Relaxed structures: amorphous SiO2/HfO2 with an oxide layer of 75% Ac and 25% Ti

Each slab has the added oxide between SiO2 below and HfO2 above. Learned potentials melted, quenched and relaxed it. DFT then relaxed only its middle, for up to 12 steps.

A slab (Ac6Hf24O109Si24Ti2), relaxed in r2SCAN:
165
Lattice="10.5 0 0 0 10.5 0 0 0 30" pbc="T T F"
O 1.223 1.496 5.508
O 0.797 4.043 5.501
O 8.543 4.627 5.477
O 10.306 6.548 5.499
O 5.775 4.204 5.738
O 3.434 2.932 5.793
O 0.224 9.252 5.837
Si 10.056 5 5.981
Si 1.808 2.898 6.117
Si 1.114 0.074 6.29
Si 7.151 4.893 6.301
O 6.842 6.506 6.333
O 2.092 7.518 6.329
O 2.669 10.062 6.343
Si 0.482 7.724 6.381
O 4.549 8.046 6.639
Si 4.738 3.371 6.695
Si 3.081 8.616 6.977
Si 5.918 7.465 7.27
O 5.706 2.26 7.466
O 10.038 4.964 7.613
O 0.391 0.531 7.658
O 7.397 4.171 7.748
O 8.363 1.619 7.843
O 1.788 3.089 7.755
O 6.677 8.809 7.752
O 4.088 4.281 7.892
O 0.072 7.45 7.957
Si 7.131 2.637 8.232
Si 9.507 0.617 8.465
O 2.691 8.867 8.542
Si 2.647 4.184 8.627
O 1.87 5.605 8.617
Si 0.286 5.98 8.637
O 5.611 6.534 8.562
O 8.942 9.605 8.57
Si 7.537 9.067 9.098
O 7.902 7.533 9.525
O 3.2 0.817 9.658
O 6.774 2.495 9.771
Si 6.676 6.534 9.839
Si 2.888 9.715 9.894
O 9.666 1.121 10.019
O 2.892 3.467 10.089
O 7.36 5.135 10.211
O 10.273 6.134 10.158
O 6.654 9.665 10.302
O 4.125 9.084 10.695
Si 3.216 2.014 10.77
O 1.554 9.599 10.785
O 5.942 7.206 11.145
Si 6.306 2.314 11.29
Si 5.582 8.826 11.293
Si 9.031 1.637 11.426
O 4.736 2.036 11.448
O 9.114 3.263 11.352
Si 8.074 4.494 11.543
Si 10.092 6.674 11.721
O 7.459 1.279 11.835
O 2.174 1.645 11.966
O 6.632 3.746 12.036
Ti 1.081 0.099 12.242
O 8.823 5.725 12.244
O 9.668 8.153 12.195
O 0.984 6.162 12.414
O 9.845 0.86 12.591
O 3.709 6.872 12.807
O 5.772 9.35 12.771
Si 2.363 6.122 13.286
O 2.837 4.573 13.58
Ac 5.429 5.261 13.727
O 1.639 9.941 13.691
Ac 8.057 9.344 13.753
O 7.884 4.218 14.163
O 2.081 6.862 14.706
O 6.096 7.429 14.663
Ac 3.756 8.809 14.672
O 6.402 1.013 14.923
Ac 2.169 2.836 15.021
O 3.668 0.807 15.167
O 4.69 3.159 15.45
Si 5.003 1.558 15.609
Si 7.887 4.379 15.71
O 8.575 7.874 15.735
O 8.736 0.154 15.938
O 6.512 5.28 16.063
Ac 0.381 6.93 16.297
Ti 7.478 1.171 16.505
Hf 6.887 7.33 16.502
O 7.726 3.002 16.612
O 9.085 5.09 16.561
O 1.534 4.33 16.684
O 2.118 8.777 16.77
O 5.37 8.757 16.766
O 5.481 1.253 17.172
Ac 5.372 4.042 18.023
O 3.235 2.762 18.235
O 7.404 0.538 18.43
O 7.261 5.989 18.372
O 10.448 8.36 18.436
O 7.351 8.527 18.408
Hf 5.512 9.796 18.437
O 0.178 0.395 18.514
O 3.476 5.572 18.491
Hf 1.782 9.552 18.481
Hf 8.966 4.649 18.621
O 0.25 5.795 18.552
O 3.597 10.477 18.628
Hf 1.841 4.249 18.667
O 10.392 3.234 18.904
Hf 8.973 9.649 18.962
O 7.66 3.328 19.323
O 5.175 8.091 19.619
O 2.079 8.068 19.834
Hf 3.549 1.628 19.94
Hf 7.065 7.089 20.026
Hf 0.317 1.67 20.103
O 5.242 2.711 20.068
Hf 3.684 6.748 20.073
Hf 0.204 7.056 20.096
Hf 6.988 1.7 20.154
O 1.949 2.865 20.336
O 5.522 0.23 20.448
O 8.932 5.678 20.446
O 8.892 8.273 20.432
O 1.852 0.327 20.521
O 8.924 0.606 20.515
O 5.474 5.726 20.542
O 1.852 5.627 20.562
O 0.151 1.544 22.184
O 3.658 1.54 22.179
O 7.163 1.541 22.179
O 0.161 6.796 22.193
O 3.667 6.795 22.185
O 7.162 6.794 22.188
O 0.158 4.27 22.382
O 3.661 4.267 22.37
O 7.161 4.266 22.379
O 0.156 9.516 22.385
O 3.657 9.515 22.378
O 7.161 9.513 22.381
Hf 1.907 0.133 22.668
Hf 5.41 0.129 22.662
Hf 8.907 0.133 22.669
Hf 1.912 5.386 22.669
Hf 5.411 5.384 22.667
Hf 8.909 5.385 22.675
Hf 0.157 2.797 23.769
Hf 3.659 2.798 23.761
Hf 7.158 2.793 23.765
Hf 0.158 8.049 23.779
Hf 3.66 8.046 23.772
Hf 7.159 8.046 23.775
O 1.907 1.505 24.136
O 5.41 1.501 24.131
O 8.905 1.502 24.142
O 1.917 6.754 24.143
O 5.41 6.751 24.144
O 1.912 3.946 24.191
O 5.406 3.943 24.192
O 8.907 3.944 24.199
O 8.908 6.753 24.15
O 1.908 9.197 24.199
O 5.409 9.195 24.195
O 8.907 9.197 24.203

A slab (Ac6Hf24O109Si24Ti2), relaxed in r2SCAN:
165
Lattice="10.5 0 0 0 10.5 0 0 0 30" pbc="T T F"
O 4.267 8.167 5.439
O 5.078 5.465 5.492
O 4.216 2.88 5.567
O 3.462 0.288 5.682
O 9.48 2.924 5.879
O 6.843 3.628 5.931
O 1.594 2.156 5.961
Si 5.203 6.975 6.118
O 1.657 8.867 6.078
Si 3.172 1.799 6.238
Si 5.261 3.991 6.192
O 6.788 7.422 6.22
Si 3.259 9.254 6.189
O 10.28 0.239 6.314
O 8.656 5.58 6.401
O 9.494 8.159 6.45
Si 0.085 1.847 6.51
Si 8.335 3.964 6.506
Si 0.212 9.227 6.801
Si 8.275 7.118 6.882
O 4.516 6.729 7.558
O 3.427 1.845 7.849
O 4.916 3.97 7.804
O 3.715 9.208 7.759
O 0.013 2.103 8.112
O 8.313 3.641 8.086
O 0.502 9.185 8.42
O 8.092 7.309 8.502
Si 3.869 7.798 8.557
Si 4.4 2.756 8.778
Si 9.313 2.744 8.98
O 2.362 7.375 8.985
O 5.733 1.923 9.173
O 8.315 1.585 9.642
Si 1.09 8.194 9.565
Si 8.755 7.045 9.936
O 10.364 7.204 9.934
O 4.701 8.19 9.921
O 3.587 3.328 10.01
Si 6.81 1.204 10.136
O 6.475 10.116 10.126
O 10.045 3.541 10.165
O 8.422 5.525 10.294
O 1.59 8.964 10.879
Si 5.31 9.309 10.939
O 8.044 7.896 11.093
Si 9.193 4.457 11.181
Si 3.404 3.66 11.562
O 4.289 10.42 11.552
O 6.557 1.599 11.718
O 8.049 3.601 11.849
O 1.931 4.184 11.811
O 4.432 4.838 11.964
O 10.132 5.086 12.336
O 5.895 8.608 12.301
O 3.657 2.327 12.445
Si 7.22 7.658 12.482
Si 1.808 9.021 12.493
O 6.619 6.132 12.66
O 2.058 0.181 12.776
Si 3.593 0.754 12.762
Si 7.151 2.675 12.751
Si 0.812 4.052 12.972
O 3.043 8.247 13.127
O 0.247 2.596 13.153
Si 5.465 5.114 13.168
O 0.424 8.787 13.27
O 6.088 3.63 13.517
O 8.112 8.012 13.727
O 8.021 1.972 13.941
Ac 0.014 0.567 14.349
O 4.136 0.561 14.31
O 1.253 4.876 14.284
Ac 10.038 6.752 14.449
O 4.799 5.634 14.555
O 8.547 4.501 15.008
Ac 4.402 8.332 15.091
Si 8.405 2.927 15.25
O 2.2 2.398 15.593
Ti 3.327 1.171 15.997
O 9.668 2.227 15.966
O 1.708 7.157 15.955
O 6.638 7.764 15.996
O 9.879 9.065 16.023
Ac 2.773 4.859 16.098
O 2.05 10.228 16.135
O 7.142 2.791 16.307
O 7.428 10.266 16.397
Ac 6.711 5.407 16.514
Ti 8.069 8.54 16.721
O 8.983 6.721 16.816
O 4.512 2.453 17.03
Hf 1.1 8.66 16.973
O 4.629 10.291 16.953
O 4.342 6.63 17.125
Hf 6.333 1.133 17.203
Ac 9.568 2.984 18.298
O 0.335 5.082 18.498
O 7.779 1.423 18.573
O 7.845 8.113 18.578
O 2.575 8.49 18.589
O 2.739 1.314 18.714
O 5.44 4.712 18.711
O 8.077 4.898 18.679
O 0.084 8.201 18.655
O 2.952 4.693 18.769
Hf 9.43 6.542 18.906
Hf 3.92 10.014 18.875
Hf 4.215 2.999 19.13
Hf 4.265 6.495 19.107
O 5.362 0.984 19.191
O 5.164 8.528 19.368
O 0.558 2.971 20.18
Hf 1.496 4.853 20.23
Hf 6.865 4.738 20.31
Hf 6.912 8.191 20.337
Hf 1.356 8.36 20.316
O 0.483 10.188 20.341
Hf 1.623 1.274 20.424
Hf 6.998 1.42 20.399
O 5.687 3.053 20.539
O 5.73 6.428 20.524
O 0.356 6.557 20.555
O 2.89 6.593 20.665
O 8.232 6.576 20.73
O 3.02 3.023 20.808
O 8.219 3.046 20.78
O 7.71 10.032 20.803
O 3.056 10.069 20.788
O 1.782 1.304 22.455
O 7.032 1.301 22.456
O 1.782 4.801 22.457
O 7.029 4.803 22.457
O 1.782 8.303 22.455
O 7.032 8.299 22.455
O 4.309 1.303 22.656
O 9.562 1.3 22.655
O 4.31 4.805 22.656
O 9.56 4.797 22.656
O 4.311 8.303 22.654
O 9.56 8.3 22.653
Hf 8.449 3.048 22.941
Hf 3.199 3.054 22.94
Hf 8.449 6.549 22.94
Hf 3.198 6.554 22.941
Hf 3.199 10.052 22.94
Hf 8.45 10.051 22.94
Hf 0.538 1.298 24.043
Hf 5.785 1.301 24.043
Hf 0.535 4.797 24.043
Hf 5.784 4.803 24.044
Hf 0.535 8.299 24.042
Hf 5.787 8.301 24.042
O 1.833 3.05 24.413
O 7.08 3.05 24.412
O 1.833 6.553 24.414
O 7.084 6.554 24.415
O 1.833 10.05 24.413
O 7.082 10.054 24.412
O 9.892 3.048 24.468
O 4.639 3.055 24.468
O 9.893 6.549 24.465
O 4.642 6.555 24.467
O 9.892 10.049 24.467
O 4.641 10.051 24.467

A slab (Ac6Hf24O109Si24Ti2), relaxed in r2SCAN:
165
Lattice="10.5 0 0 0 10.5 0 0 0 30" pbc="T T F"
O 6.141 0.869 5.416
O 4.824 8.987 5.537
O 6.362 3.542 5.643
O 5.346 5.989 5.594
O 8.602 1.873 5.703
O 3.577 0.885 6.036
Si 7.016 2.098 6.043
Si 4.957 0.007 6.144
O 0.947 1.643 6.177
O 10.083 3.88 6.166
O 9.335 6.486 6.227
Si 5.143 7.518 6.204
O 1.465 5.712 6.27
Si 9.977 2.309 6.512
Si 5.979 4.816 6.572
Si 10.425 5.354 6.722
O 6.708 7.78 6.684
O 1.809 9.721 6.829
Si 2.174 0.802 6.857
Si 7.979 6.825 7.102
O 3.753 7.246 7.067
O 7.331 5.355 7.291
Si 2.366 6.455 7.421
O 6.782 2.084 7.655
O 5.356 10.391 7.742
O 5.014 4.557 7.853
O 1.222 7.476 7.966
O 9.706 1.882 8.058
Si 1.21 9.049 8.176
O 10.347 5.186 8.338
O 8.545 7.534 8.422
Si 6.513 0.741 8.512
O 2.41 1.189 8.453
O 2.702 5.34 8.548
O 10.334 9.829 8.451
O 7.905 10.429 8.531
Si 9.359 0.531 8.892
Si 4.13 4.897 9.169
O 2.041 9.434 9.547
Si 2.377 0.488 9.903
O 6.09 1.237 9.954
Si 0.077 5.088 9.961
Si 8.369 7.154 10.012
O 4.644 6.18 10.066
O 4.11 3.657 10.242
O 10.012 3.571 10.33
O 7.155 6.106 10.267
O 9.355 0.975 10.424
O 9.655 6.347 10.536
O 1.357 1.464 10.687
O 3.72 0.435 10.788
O 1.394 5.229 10.826
Si 10.387 2.126 10.925
O 8.001 8.458 10.959
Si 5.224 0.793 11.21
Si 5.832 6.138 11.176
Si 4.495 3.587 11.85
O 5.917 10.014 11.888
O 5.593 4.802 12.076
O 5.159 2.092 12.191
O 5.959 7.417 12.219
Si 6.927 8.773 12.159
O 10.234 2.183 12.506
O 3.333 3.683 12.929
Ac 1.33 5.104 13.216
O 7.629 9.126 13.566
O 1.415 0.075 13.654
Si 0.274 1.214 13.705
O 9.424 0.496 14.229
O 2.228 7.074 14.171
Ac 3.35 1.388 14.622
O 1.004 2.386 14.55
Si 8.257 10.048 14.799
O 10.132 5.029 14.943
Ac 4.337 7.054 15.239
O 7.862 3.766 15.441
O 7.159 0.477 15.539
O 3.727 9.476 15.488
O 7.937 6.452 15.74
Si 8.762 5.081 15.767
Ac 1.352 8.878 15.757
O 8.957 8.985 15.829
O 2.963 3.634 15.981
O 5.346 2.106 16.269
O 6.148 8.294 16.444
Hf 7.406 2.298 16.646
Ac 0.63 3.144 16.72
O 1.97 0.83 16.833
O 2.384 6.881 16.935
Ti 7.761 7.913 16.895
O 9.206 1.524 17.003
O 5.101 5.482 17.023
Hf 4.412 3.61 17.226
O 9.248 4.863 17.335
Ac 5.402 10.326 17.54
O 6.542 3.739 18.26
O 7.849 9.26 18.32
O 3.801 1.971 18.592
O 7.527 6.76 18.619
O 3.425 9.602 18.569
O 0.361 9.834 18.599
O 7.275 1.408 18.651
Hf 2.251 6.219 18.736
O 0.331 7.198 18.704
Hf 2.076 0.593 18.84
Hf 9.119 0.458 18.855
O 0.357 1.863 18.872
O 3.571 4.553 18.989
Hf 5.687 5.759 19.042
O 4.122 7.091 19.011
Hf 9.393 5.82 19.119
O 0.802 4.673 19.224
Hf 7.183 2.906 20.114
O 5.795 9.409 20.055
O 8.88 4.198 20.174
Ti 7.338 8.434 20.217
Hf 4.017 3.022 20.328
Hf 0.33 8.567 20.274
Hf 3.824 8.614 20.292
Hf 0.175 3.11 20.356
O 5.67 4.341 20.511
O 8.988 9.551 20.476
O 2.124 7.162 20.635
O 2.039 9.755 20.59
O 9.052 1.745 20.65
O 2.132 2.14 20.691
O 5.978 7.026 20.726
O 9.187 7.043 20.744
O 5.567 1.793 20.763
O 0.381 3.003 22.387
O 3.875 3.005 22.385
O 7.383 3.002 22.384
O 0.38 8.252 22.382
O 3.875 8.254 22.382
O 7.383 8.252 22.38
O 0.384 0.476 22.577
O 3.883 0.479 22.576
O 7.384 0.477 22.578
O 0.386 5.724 22.578
O 3.883 5.728 22.577
O 7.385 5.726 22.572
Hf 2.133 1.597 22.87
Hf 5.634 1.594 22.868
Hf 9.135 1.594 22.87
Hf 2.133 6.845 22.869
Hf 5.635 6.844 22.863
Hf 9.136 6.843 22.865
Hf 0.384 4.259 23.971
Hf 3.883 4.262 23.968
Hf 7.385 4.26 23.965
Hf 0.383 9.507 23.967
Hf 3.883 9.511 23.966
Hf 7.384 9.507 23.965
O 2.132 2.969 24.342
O 5.633 2.97 24.336
O 9.134 2.967 24.34
O 2.131 8.219 24.338
O 5.634 8.218 24.331
O 9.133 8.216 24.334
O 2.135 0.16 24.396
O 5.633 0.158 24.395
O 9.134 0.157 24.397
O 2.136 5.411 24.398
O 5.637 5.41 24.392
O 9.133 5.41 24.394

A slab (Ac6Hf24O109Si24Ti2), relaxed in r2SCAN:
165
Lattice="10.5 0 0 0 10.5 0 0 0 30" pbc="T T F"
O 1.266 4.502 5.437
O 0.423 7.21 5.545
O 9.204 5.132 5.614
O 2.024 1.841 5.762
O 6.231 4.824 5.802
O 1.295 9.807 5.83
O 7.524 7.031 5.87
Si 0.225 5.643 6.001
O 9.134 9.117 5.985
O 6.347 9.361 5.951
O 3.734 3.728 6.146
Si 7.704 5.474 6.208
Si 2.143 3.384 6.266
Si 0.193 8.676 6.27
Si 7.675 8.526 6.432
O 3.873 10.435 6.354
Si 2.305 0.413 6.496
Si 4.957 4.532 6.83
Si 5.14 9.681 7.027
O 4.251 5.845 7.468
O 0.579 5.734 7.595
O 1.551 3.405 7.808
O 7.866 5.01 7.757
O 4.654 8.32 7.766
O 0.396 8.59 7.862
O 5.615 3.677 8.047
O 2.048 0.667 8.079
O 7.579 8.41 8.057
O 5.914 10.472 8.228
O 7.849 2.363 8.496
Si 7.139 3.821 8.576
Si 4.088 7.032 8.556
Si 1.022 4.642 8.719
O 2.556 7.418 8.906
O 10.198 1.223 8.983
Si 7.001 9.549 9.052
Si 1.189 8.236 9.21
Si 1.184 0.73 9.417
Si 8.723 1.476 9.576
O 10.184 4.572 9.64
O 8.11 10.489 9.675
O 2.2 4.929 9.861
O 4.774 6.728 9.955
O 1.251 9.651 10.009
O 7.094 4.387 10.11
O 0.268 7.221 10.172
O 6.311 8.72 10.235
O 1.782 1.661 10.53
Si 10.243 5.776 10.727
O 8.694 2.109 11.056
Si 5.568 7.58 11.079
O 8.814 6.017 11.397
Si 2.356 5.165 11.495
Si 7.38 5.173 11.481
O 6.401 6.414 11.801
O 0.736 5.295 11.941
O 3.075 6.432 12.077
O 2.947 3.868 12.336
O 4.893 8.411 12.336
O 9.774 0.229 12.614
Si 8.993 1.659 12.62
O 7.437 9.184 12.64
Ac 1.627 0.863 12.695
O 7.383 4.263 12.774
Ac 9.641 8.321 13.074
O 1.433 9.104 13.162
O 10.102 2.658 13.257
Si 6.002 9.267 13.257
O 7.58 1.554 13.437
O 5.245 0.182 13.567
O 5.167 3.156 13.83
Si 3.658 3.655 13.794
Ac 2.932 7.672 14.145
O 2.655 2.479 14.402
Ti 6.142 1.516 14.546
Ti 7.127 4.461 14.627
Ac 0.29 4.614 14.578
O 0.744 6.903 14.639
O 6.07 8.5 14.734
O 3.334 4.867 14.86
O 8.588 5.324 14.937
O 8.773 8.928 15.396
O 2.171 0.229 15.512
O 7.096 2.932 15.648
O 5.949 5.508 15.647
Si 3.004 1.577 15.767
Si 7.195 9.078 15.797
O 6.893 0.193 15.895
O 4.58 1.58 15.988
O 10.066 1.8 16.537
Hf 4.411 5.096 16.622
Ac 0.118 9.989 16.67
O 3.514 6.861 16.875
O 2.398 2.515 17.011
O 0.153 4.852 17.189
O 6.966 8.232 17.177
Ac 7.319 1.834 17.79
Hf 0.396 2.986 17.781
O 4.65 3.686 18.148
O 8.849 0.027 18.366
O 2.103 0.312 18.474
O 8.578 5.561 18.605
O 5.333 6.133 18.628
O 5.18 0.807 18.731
O 2.018 5.49 18.725
Hf 0.047 6.344 18.661
Hf 3.489 1.923 18.82
Hf 3.35 7.044 18.849
Hf 7.224 7.114 18.75
O 1.431 8.012 18.946
O 9.386 2.963 19.102
O 9.234 7.908 19.176
O 1.552 2.72 19.462
O 3.845 8.692 19.832
O 6.869 3.323 19.902
O 6.814 8.61 19.98
Hf 5.325 4.546 20.052
Hf 8.734 9.724 20.104
Hf 1.942 9.769 20.08
Hf 8.545 4.341 20.215
Hf 5.376 10.04 20.235
Hf 2.089 4.358 20.357
O 3.79 3.237 20.451
O 0.075 5.433 20.503
O 0.094 10.468 20.636
O 7.16 0.508 20.713
O 3.502 0.576 20.705
O 3.611 5.849 20.665
O 7.025 5.801 20.681
O 5.335 4.548 22.339
O 1.832 4.556 22.335
O 8.832 4.551 22.336
O 1.827 9.802 22.335
O 5.333 9.799 22.341
O 8.823 9.802 22.339
O 1.832 1.826 22.537
O 5.332 1.823 22.544
O 8.83 1.827 22.539
O 1.83 7.079 22.521
O 5.329 7.072 22.529
O 8.827 7.076 22.525
Hf 0.079 0.712 22.825
Hf 3.58 0.712 22.831
Hf 7.081 0.709 22.832
Hf 0.079 5.961 22.814
Hf 3.578 5.959 22.819
Hf 7.079 5.957 22.819
Hf 1.832 3.298 23.921
Hf 5.334 3.294 23.926
Hf 8.834 3.297 23.923
Hf 1.828 8.542 23.915
Hf 5.33 8.54 23.919
Hf 8.828 8.541 23.918
O 0.081 4.587 24.287
O 3.579 4.585 24.291
O 7.084 4.585 24.294
O 0.08 7.391 24.341
O 3.576 7.39 24.345
O 7.079 7.388 24.346
O 0.075 9.831 24.29
O 3.575 9.83 24.293
O 7.078 9.829 24.299
O 0.083 2.146 24.352
O 3.581 2.146 24.358
O 7.083 2.144 24.36

A slab (Ac6Hf24O109Si24Ti2), relaxed in r2SCAN:
165
Lattice="10.5 0 0 0 10.5 0 0 0 30" pbc="T T F"
O 4.432 2.27 5.475
O 1.666 3.479 5.592
O 6.175 0.134 5.761
O 9.395 3.806 5.819
O 7.003 2.709 5.893
O 8.606 9.774 6.144
Si 5.783 1.675 6.202
Si 3.135 2.977 6.208
O 7.207 5.324 6.435
O 6.801 7.912 6.417
Si 0.353 3.848 6.544
Si 7.929 3.869 6.546
O 0.163 8.031 6.467
Si 7.053 9.508 6.587
O 0.58 0.2 6.701
O 3.737 4.37 6.773
O 2.503 6.864 6.92
Si 10.016 9.482 6.884
O 2.725 1.775 7.214
O 0.433 5.36 7.16
Si 6.63 6.561 7.322
Si 0.928 6.899 7.373
Si 3.577 5.791 7.519
O 5.041 6.431 7.611
Si 1.262 1.297 7.703
O 0.365 2.667 7.69
O 5.627 1.62 7.837
O 8.175 3.65 8.132
O 6.676 9.743 8.16
O 9.646 9.429 8.452
O 7.392 6.573 8.767
Si 6.426 0.661 8.895
O 0.65 7.372 8.928
O 2.892 5.455 8.951
O 1.536 0.612 9.132
O 7.923 1.244 9.157
Si 7.997 2.829 9.517
Si 1.541 6.077 9.745
O 0.51 4.817 9.806
O 5.442 0.263 10.123
Si 9.535 9.288 10.101
O 6.595 3.239 10.206
Si 8.056 6.731 10.216
O 9.326 7.674 10.313
O 9.302 2.94 10.506
Si 1.673 0.285 10.66
O 8.501 5.272 10.722
Si 9.86 4.413 10.845
O 4.775 8.179 10.806
O 5.198 5.397 10.919
O 2.952 9.842 10.871
O 0.366 9.853 10.93
Si 4.577 9.792 11.101
O 8.332 9.777 11.076
O 1.81 6.416 11.306
O 4.318 2.913 11.413
Si 5.654 3.862 11.398
O 7.03 7.213 11.376
Si 5.43 6.885 11.517
O 1.922 1.598 11.61
Si 3.011 2.659 12.346
O 10.398 4.754 12.35
O 2.347 4.124 12.538
Si 1.418 5.43 12.581
O 4.743 10.274 12.612
O 6.441 3.876 12.789
Ti 8.306 8.899 12.824
O 5.126 6.822 13.092
O 9.073 7.417 13.205
O 3.349 2.034 13.772
O 6.72 8.801 13.785
O 9.167 10.169 13.838
O 1.47 6.28 13.914
Ac 2.433 10.013 13.947
Ac 8.003 5.349 13.992
Si 5.593 7.747 14.377
Ac 5.751 0.869 14.571
O 0.627 1.073 14.914
O 4.37 8.624 14.883
Si 9.615 0.566 15.1
O 8.485 1.776 15.199
O 6.302 6.654 15.38
O 3.726 0.533 15.782
O 1.69 8.726 15.823
O 9.195 4.542 15.869
O 3.721 6.144 15.935
Hf 1.818 6.627 15.865
O 6.708 3.881 16.142
Ac 2.179 2.395 16.393
O 6.417 9.918 16.445
O 9.489 10.248 16.527
Ti 8.252 3.016 16.59
O 1.385 4.801 16.587
Hf 5.246 5.321 16.786
O 10.402 7.073 16.764
O 4.212 3.645 17.328
Ac 4.082 9.159 17.358
Hf 0.437 8.996 17.54
Hf 10.18 5.22 17.575
O 1.69 0.158 17.846
Hf 7.679 10.23 17.83
O 7.702 1.717 17.933
O 9.6 3.303 17.967
O 2.043 7.534 18.074
O 5.143 6.532 18.334
O 9.026 8.753 18.487
O 4.945 0.97 18.563
O 2.255 2.518 18.896
O 8.637 5.825 18.861
Hf 4.443 2.819 19.141
O 6.007 4.113 19.434
O 0.946 5.215 19.426
O 6.635 9.37 19.384
O 0.835 9.178 19.694
Hf 1.902 0.424 19.854
Hf 8.483 7.443 19.905
O 3.49 9.619 19.868
Ac 8.285 3.242 20.009
Hf 1.63 7.293 19.983
Hf 5.082 5.775 20.198
Hf 5.295 0.039 20.313
Hf 1.661 3.664 20.431
O 3.574 4.259 20.379
O 0.274 2.038 20.65
O 6.654 1.566 20.744
O 3.42 6.883 20.748
O 3.509 1.547 20.776
O 6.769 6.785 20.758
O 10.241 7.083 20.771
O 1.641 0.2 22.38
O 5.142 0.204 22.38
O 8.648 0.199 22.381
O 1.639 5.449 22.381
O 5.138 5.452 22.379
O 8.648 5.451 22.381
O 1.64 2.728 22.576
O 5.137 2.731 22.573
O 8.638 2.728 22.578
O 1.637 7.978 22.579
O 5.136 7.979 22.576
O 8.634 7.977 22.578
Hf 3.388 1.616 22.863
Hf 6.886 1.618 22.864
Hf 10.389 1.615 22.863
Hf 3.386 6.867 22.865
Hf 6.885 6.867 22.866
Hf 10.386 6.865 22.866
Hf 1.64 4.201 23.965
Hf 5.137 4.202 23.963
Hf 8.641 4.202 23.965
Hf 1.638 9.452 23.965
Hf 5.137 9.453 23.965
Hf 8.638 9.451 23.965
O 3.387 0.247 24.336
O 6.889 0.246 24.335
O 10.389 0.245 24.338
O 3.387 5.497 24.338
O 6.889 5.496 24.335
O 10.39 5.496 24.34
O 3.39 3.056 24.39
O 6.886 3.057 24.389
O 10.389 3.055 24.387
O 3.388 8.307 24.391
O 6.883 8.305 24.393
O 10.385 8.305 24.39
